Relaxed point defects in NbC (Fm-3m)

Each is one defect in a periodic cell, named by the atoms that it adds and removes. Nearby atoms may have rearranged, and its site needn't be the most stable one. Unless it was free, the lattice is the bulk crystal's, which may come from another functional.

Re in place of one Nb atom (C27Nb26Re), relaxed in r2SCAN:
54
Lattice="6.7226 0 -6.7226 -6.7226 -6.7226 0 0 6.7226 -6.7226" pbc="T T T"
Re 0.006 0.005 -13.443
Nb -2.219 0.003 -11.22
C 0.005 0.002 -11.212
Nb 0.004 2.226 -11.22
C 2.244 2.242 -11.204
C 4.488 4.485 -11.204
Nb -2.231 -2.233 -8.956
C 0.005 -2.249 -8.972
Nb 2.241 -2.233 -8.957
C -2.246 0.003 -8.972
C 2.256 0.003 -8.972
Nb -2.231 2.238 -8.956
Nb 2.241 2.238 -8.957
C 4.488 2.242 -8.961
C 0.005 2.254 -8.972
C 2.244 4.486 -8.961
Nb -4.494 0.003 -8.945
Nb 0.005 0.003 -8.933
Nb 0.004 4.502 -8.944
Nb -2.22 -4.497 -6.721
C 0.005 -4.488 -6.721
Nb -4.495 -2.222 -6.721
C -2.246 -2.249 -6.721
Nb 0.005 -2.21 -6.721
C 2.256 -2.248 -6.721
C -4.487 0.002 -6.721
Nb -2.209 0.003 -6.721
C 0.005 0.002 -6.721
Nb 2.217 0.003 -6.721
C 4.496 0.002 -6.721
Nb -4.494 2.227 -6.721
Nb 0.004 2.214 -6.721
C -2.247 2.254 -6.721
C 2.256 2.254 -6.721
Nb -2.219 4.502 -6.721
C 0.005 4.494 -6.721
C -2.235 -4.48 -4.481
Nb -6.718 -2.221 -4.498
C -4.479 -2.237 -4.481
Nb -2.231 -2.233 -4.485
C 0.005 -2.249 -4.469
Nb 2.241 -2.233 -4.485
Nb -4.494 0.003 -4.497
C -2.247 0.003 -4.47
Nb 0.004 0.003 -4.509
C 2.256 0.003 -4.47
Nb -2.231 2.238 -4.485
Nb 2.241 2.239 -4.485
C 0.005 2.254 -4.47
Nb -6.718 -4.497 -2.222
C -4.479 -4.48 -2.238
C -2.235 -2.237 -2.238
Nb -2.219 0.003 -2.222
C 0.005 0.002 -2.23

One Nb vacancy (C27Nb26), relaxed in r2SCAN:
53
Lattice="6.7226 0 -6.7226 -6.7226 -6.7226 0 0 6.7226 -6.7226" pbc="T T T"
C 0 0 -11.166
C 2.241 2.241 -11.204
C 4.482 4.482 -11.204
C 0 -2.247 -8.969
C -2.247 0 -8.969
C 2.247 0 -8.969
C 0 2.247 -8.969
C 4.482 2.241 -8.963
C 2.241 4.482 -8.963
Nb -2.222 -2.222 -8.944
Nb 2.222 -2.222 -8.944
Nb 0 0 -8.901
Nb -2.222 2.222 -8.944
Nb 2.222 2.222 -8.944
C 0 -4.444 -6.723
C -2.247 -2.247 -6.723
Nb 0 -2.179 -6.723
C 2.247 -2.247 -6.723
C -4.444 0 -6.723
Nb -2.179 0 -6.723
C 0 0 -6.723
Nb 2.179 0 -6.723
C 4.444 0 -6.723
C -2.247 2.247 -6.723
Nb 0 2.179 -6.723
C 2.247 2.247 -6.723
Nb 4.532 2.191 -6.723
C 0 4.444 -6.723
Nb 2.191 4.532 -6.723
C -2.241 -4.482 -4.482
Nb 0 -4.532 -4.532
C -4.482 -2.241 -4.482
Nb -2.222 -2.222 -4.501
C 0 -2.247 -4.476
Nb 2.222 -2.222 -4.501
Nb -4.532 0 -4.532
C -2.247 0 -4.476
Nb 0 0 -4.544
C 2.247 0 -4.476
Nb 4.532 0 -4.532
Nb -2.222 2.222 -4.501
C 0 2.247 -4.476
Nb 2.222 2.222 -4.501
Nb 0 4.532 -4.532
C 0 0 -2.279
C -4.482 -4.482 -2.241
C -2.241 -2.241 -2.241
Nb 0 -2.191 -2.191
Nb -2.191 0 -2.191
Nb 2.191 0 -2.191
Nb 0 2.191 -2.191
Nb -4.532 -4.532 0
Nb -2.191 -2.191 0
